Relaxed structures from a DFT study of the reaction La* + NbF5(g) → [1 Nb in La's place, with 2 F adsorbed]* + LaF3(g) at a top La atom (originally bonded to 6 O) on bare hexagonal La2O3(0001)

They can include metastable forms and reference structures, such as a clean host or a free molecule. Learned potentials proposed many of the starting structures, and made any amorphous part.

A slab (F2La35NbO54), relaxed in r2SCAN+rVV10 with the first 45 atoms held:
92
Lattice="11.7859 0 0 -5.893 10.2069 0 0 0 30" pbc="T T F"
O 1.963 1.134 6
O 5.891 1.134 6
O 9.82 1.134 6
O -0.001 4.536 6
O 3.927 4.536 6
O 7.856 4.536 6
O -1.966 7.938 6
O 1.963 7.938 6
O 5.891 7.938 6
La -0.001 2.267 6.603
La 3.928 2.267 6.603
La 7.856 2.267 6.603
La -1.965 5.67 6.603
La 1.963 5.67 6.603
La 5.892 5.67 6.603
La -3.93 9.072 6.603
La -0.001 9.072 6.603
La 3.928 9.072 6.603
O 3.926 0 8.106
O 7.855 0 8.106
O 11.784 0 8.106
O 1.962 3.402 8.106
O 5.891 3.402 8.106
O 9.819 3.402 8.106
O -0.002 6.805 8.106
O 3.926 6.805 8.106
O 7.855 6.805 8.106
La 1.96 1.131 9.585
La 5.888 1.131 9.585
La 9.817 1.131 9.585
La -0.005 4.533 9.585
La 3.924 4.533 9.585
La 7.853 4.533 9.585
La -1.969 7.936 9.585
La 1.96 7.936 9.585
La 5.888 7.936 9.585
O -0.004 2.265 10.241
O 3.924 2.265 10.241
O 7.853 2.265 10.241
O -1.968 5.668 10.241
O 1.96 5.668 10.241
O 5.889 5.668 10.241
O -3.933 9.07 10.241
O -0.004 9.07 10.241
O 3.924 9.07 10.241
O 5.884 1.108 12.033
O 9.881 1.16 12.031
O 0.003 4.464 12.031
O 7.79 4.57 11.994
O -1.95 7.95 12.032
O 1.906 7.967 11.962
O 3.986 4.578 12.052
O 5.88 7.86 12.052
O 1.944 1.14 12.176
La 3.956 2.284 12.736
La 7.873 2.279 12.672
La -1.97 5.644 12.673
La 5.933 5.643 12.715
La 1.923 5.684 12.672
La -3.932 9.033 12.736
La -0.016 9.076 12.686
La 3.892 9.094 12.672
La -0.021 2.274 12.755
O 8.104 0.201 14.18
O 5.967 3.175 14.207
O 9.49 3.586 14.16
O -0.056 6.482 14.18
O -3.699 6.848 14.208
O -1.854 10.132 14.196
O 2.294 3.782 14.292
O 3.219 7.209 14.286
O 5.726 9.723 14.292
O -0.047 2.29 15.255
La 5.998 1.136 15.608
La -1.919 7.84 15.609
La 9.761 1.065 15.74
La 7.88 4.517 15.667
La 0.027 4.615 15.739
Nb 2.125 7.841 15.718
O 0.461 8.801 15.826
La 3.77 4.39 15.947
O 5.73 5.758 15.857
La 5.936 8.141 15.947
La 1.903 1.163 16.01
O 4.055 2.131 16.352
O 7.882 2.266 16.423
O -1.953 5.639 16.422
O -3.753 9.022 16.356
O 1.942 6.201 16.547
O 3.454 8.819 16.547
F 11.635 0.223 17.136
F 1.692 3.412 17.136

A slab (F2La35NbO54), relaxed in r2SCAN+rVV10 with the first 45 atoms held:
92
Lattice="11.7859 0 0 -5.893 10.2069 0 0 0 30" pbc="T T F"
O 1.963 1.134 6
O 5.891 1.134 6
O 9.82 1.134 6
O -0.001 4.536 6
O 3.927 4.536 6
O 7.856 4.536 6
O -1.966 7.938 6
O 1.963 7.938 6
O 5.891 7.938 6
La -0.001 2.267 6.603
La 3.928 2.267 6.603
La 7.856 2.267 6.603
La -1.965 5.67 6.603
La 1.963 5.67 6.603
La 5.892 5.67 6.603
La -3.93 9.072 6.603
La -0.001 9.072 6.603
La 3.928 9.072 6.603
O 3.926 0 8.106
O 7.855 0 8.106
O 11.784 0 8.106
O 1.962 3.402 8.106
O 5.891 3.402 8.106
O 9.819 3.402 8.106
O -0.002 6.805 8.106
O 3.926 6.805 8.106
O 7.855 6.805 8.106
La 1.96 1.131 9.585
La 5.888 1.131 9.585
La 9.817 1.131 9.585
La -0.005 4.533 9.585
La 3.924 4.533 9.585
La 7.853 4.533 9.585
La -1.969 7.936 9.585
La 1.96 7.936 9.585
La 5.888 7.936 9.585
O -0.004 2.265 10.241
O 3.924 2.265 10.241
O 7.853 2.265 10.241
O -1.968 5.668 10.241
O 1.96 5.668 10.241
O 5.889 5.668 10.241
O -3.933 9.07 10.241
O -0.004 9.07 10.241
O 3.924 9.07 10.241
O 5.885 1.108 12.032
O 9.881 1.16 12.031
O 0.003 4.465 12.03
O 7.789 4.57 11.994
O -1.95 7.951 12.033
O 1.906 7.966 11.962
O 3.985 4.578 12.052
O 5.881 7.859 12.052
O 1.944 1.14 12.176
La 3.956 2.284 12.736
La 7.873 2.279 12.672
La -1.97 5.644 12.673
La 5.932 5.642 12.715
La 1.923 5.684 12.672
La -3.932 9.033 12.736
La -0.015 9.077 12.685
La 3.892 9.095 12.672
La -0.021 2.274 12.754
O 8.105 0.201 14.18
O 5.968 3.174 14.207
O 9.491 3.588 14.159
O -0.057 6.482 14.182
O -3.698 6.848 14.208
O -1.85 10.138 14.195
O 2.294 3.781 14.293
O 3.217 7.209 14.286
O 5.725 9.722 14.292
O -0.047 2.289 15.254
La 5.997 1.136 15.608
La -1.918 7.838 15.608
La 9.762 1.064 15.74
La 7.88 4.517 15.668
La 0.026 4.614 15.739
Nb 2.126 7.84 15.72
O 0.462 8.801 15.826
La 3.769 4.391 15.948
O 5.731 5.758 15.858
La 5.938 8.142 15.947
La 1.904 1.164 16.01
O 4.056 2.133 16.355
O 7.883 2.266 16.422
O -1.954 5.64 16.424
O -3.75 9.024 16.354
O 1.942 6.2 16.548
O 3.454 8.819 16.548
F 11.637 0.223 17.136
F 1.691 3.412 17.137

A slab (F2La35NbO54), relaxed in r2SCAN+rVV10 with the first 45 atoms held:
92
Lattice="11.7859 0 0 -5.893 10.2069 0 0 0 30" pbc="T T F"
O 1.963 1.134 6
O 5.891 1.134 6
O 9.82 1.134 6
O -0.001 4.536 6
O 3.927 4.536 6
O 7.856 4.536 6
O -1.966 7.938 6
O 1.963 7.938 6
O 5.891 7.938 6
La -0.001 2.267 6.603
La 3.928 2.267 6.603
La 7.856 2.267 6.603
La -1.965 5.67 6.603
La 1.963 5.67 6.603
La 5.892 5.67 6.603
La -3.93 9.072 6.603
La -0.001 9.072 6.603
La 3.928 9.072 6.603
O 3.926 0 8.106
O 7.855 0 8.106
O 11.784 0 8.106
O 1.962 3.402 8.106
O 5.891 3.402 8.106
O 9.819 3.402 8.106
O -0.002 6.805 8.106
O 3.926 6.805 8.106
O 7.855 6.805 8.106
La 1.96 1.131 9.585
La 5.888 1.131 9.585
La 9.817 1.131 9.585
La -0.005 4.533 9.585
La 3.924 4.533 9.585
La 7.853 4.533 9.585
La -1.969 7.936 9.585
La 1.96 7.936 9.585
La 5.888 7.936 9.585
O -0.004 2.265 10.241
O 3.924 2.265 10.241
O 7.853 2.265 10.241
O -1.968 5.668 10.241
O 1.96 5.668 10.241
O 5.889 5.668 10.241
O -3.933 9.07 10.241
O -0.004 9.07 10.241
O 3.924 9.07 10.241
O 5.863 1.207 11.966
O 9.799 1.152 11.974
O 3.91 4.448 11.99
O 7.881 4.483 11.979
O 2.021 7.947 11.976
O -0.033 4.596 12.101
O 5.875 7.98 12.118
O 1.995 1.11 12.182
O -1.967 7.9 12.2
La 7.847 2.227 12.707
La -0.044 2.258 12.714
La 3.96 2.259 12.738
La -2.07 5.615 12.697
La 5.884 5.629 12.664
La 2.028 5.676 12.657
La 3.885 9.136 12.726
La 0.089 9.157 12.669
La -3.955 9.032 12.777
O 7.692 0.16 14.05
O 7.66 6.442 14.092
O 11.459 0.206 14.164
O 4.01 6.502 14.164
O -1.852 3.311 14.254
O 5.896 3.463 14.271
O 1.887 3.737 14.3
O 0.57 7.174 14.344
O -1.455 10.141 14.301
O -3.936 8.965 15.315
La 0.029 4.469 15.65
La 5.771 7.845 15.607
La 3.961 4.582 15.697
La 7.831 4.565 15.68
Nb 1.793 7.792 15.712
La -1.82 8.12 15.714
O 3.426 8.754 15.736
La 5.893 1.131 15.813
La 9.9 1.1 15.789
O -1.868 5.81 15.97
La 1.914 0.984 16.057
O 3.856 2.334 16.137
O 7.889 2.268 16.308
O 0.039 2.381 16.436
O 5.907 5.711 16.447
O 1.98 6.125 16.513
O 0.525 8.824 16.562
F 5.787 9.829 17.021
F -2.126 9.942 17.203

A slab (F2La35NbO54), relaxed in r2SCAN+rVV10 with the first 45 atoms held:
92
Lattice="11.7859 0 0 -5.893 10.2069 0 0 0 30" pbc="T T F"
O 1.963 1.134 6
O 5.891 1.134 6
O 9.82 1.134 6
O -0.001 4.536 6
O 3.927 4.536 6
O 7.856 4.536 6
O -1.966 7.938 6
O 1.963 7.938 6
O 5.891 7.938 6
La -0.001 2.267 6.603
La 3.928 2.267 6.603
La 7.856 2.267 6.603
La -1.965 5.67 6.603
La 1.963 5.67 6.603
La 5.892 5.67 6.603
La -3.93 9.072 6.603
La -0.001 9.072 6.603
La 3.928 9.072 6.603
O 3.926 0 8.106
O 7.855 0 8.106
O 11.784 0 8.106
O 1.962 3.402 8.106
O 5.891 3.402 8.106
O 9.819 3.402 8.106
O -0.002 6.805 8.106
O 3.926 6.805 8.106
O 7.855 6.805 8.106
La 1.96 1.131 9.585
La 5.888 1.131 9.585
La 9.817 1.131 9.585
La -0.005 4.533 9.585
La 3.924 4.533 9.585
La 7.853 4.533 9.585
La -1.969 7.936 9.585
La 1.96 7.936 9.585
La 5.888 7.936 9.585
O -0.004 2.265 10.241
O 3.924 2.265 10.241
O 7.853 2.265 10.241
O -1.968 5.668 10.241
O 1.96 5.668 10.241
O 5.889 5.668 10.241
O -3.933 9.07 10.241
O -0.004 9.07 10.241
O 3.924 9.07 10.241
O 5.863 1.206 11.966
O 9.799 1.154 11.974
O 3.911 4.449 11.989
O 7.879 4.481 11.977
O 2.019 7.947 11.976
O -0.032 4.594 12.101
O 5.877 7.979 12.117
O 1.992 1.111 12.182
O -1.966 7.901 12.2
La 7.847 2.226 12.707
La -0.044 2.257 12.714
La 3.959 2.26 12.736
La -2.07 5.614 12.693
La 5.884 5.63 12.664
La 2.029 5.677 12.657
La 3.883 9.136 12.726
La 0.088 9.157 12.67
La -3.954 9.033 12.777
O 7.697 0.155 14.045
O 7.668 6.437 14.09
O 11.456 0.203 14.165
O 4.009 6.507 14.163
O -1.853 3.319 14.253
O 5.885 3.456 14.272
O 1.895 3.74 14.303
O 0.567 7.169 14.344
O -1.462 10.146 14.301
O -3.939 8.962 15.314
La 0.029 4.469 15.649
La 5.768 7.847 15.609
La 3.961 4.578 15.695
La 7.836 4.569 15.681
Nb 1.792 7.792 15.713
La -1.823 8.118 15.716
O 3.424 8.754 15.747
La 5.89 1.137 15.811
La 9.9 1.097 15.791
O -1.868 5.809 15.986
La 1.916 0.981 16.059
O 3.856 2.334 16.153
O 7.888 2.267 16.301
O 0.039 2.381 16.431
O 5.909 5.712 16.444
O 1.978 6.125 16.514
O 0.522 8.825 16.557
F 5.787 9.831 17.025
F -2.132 9.934 17.208
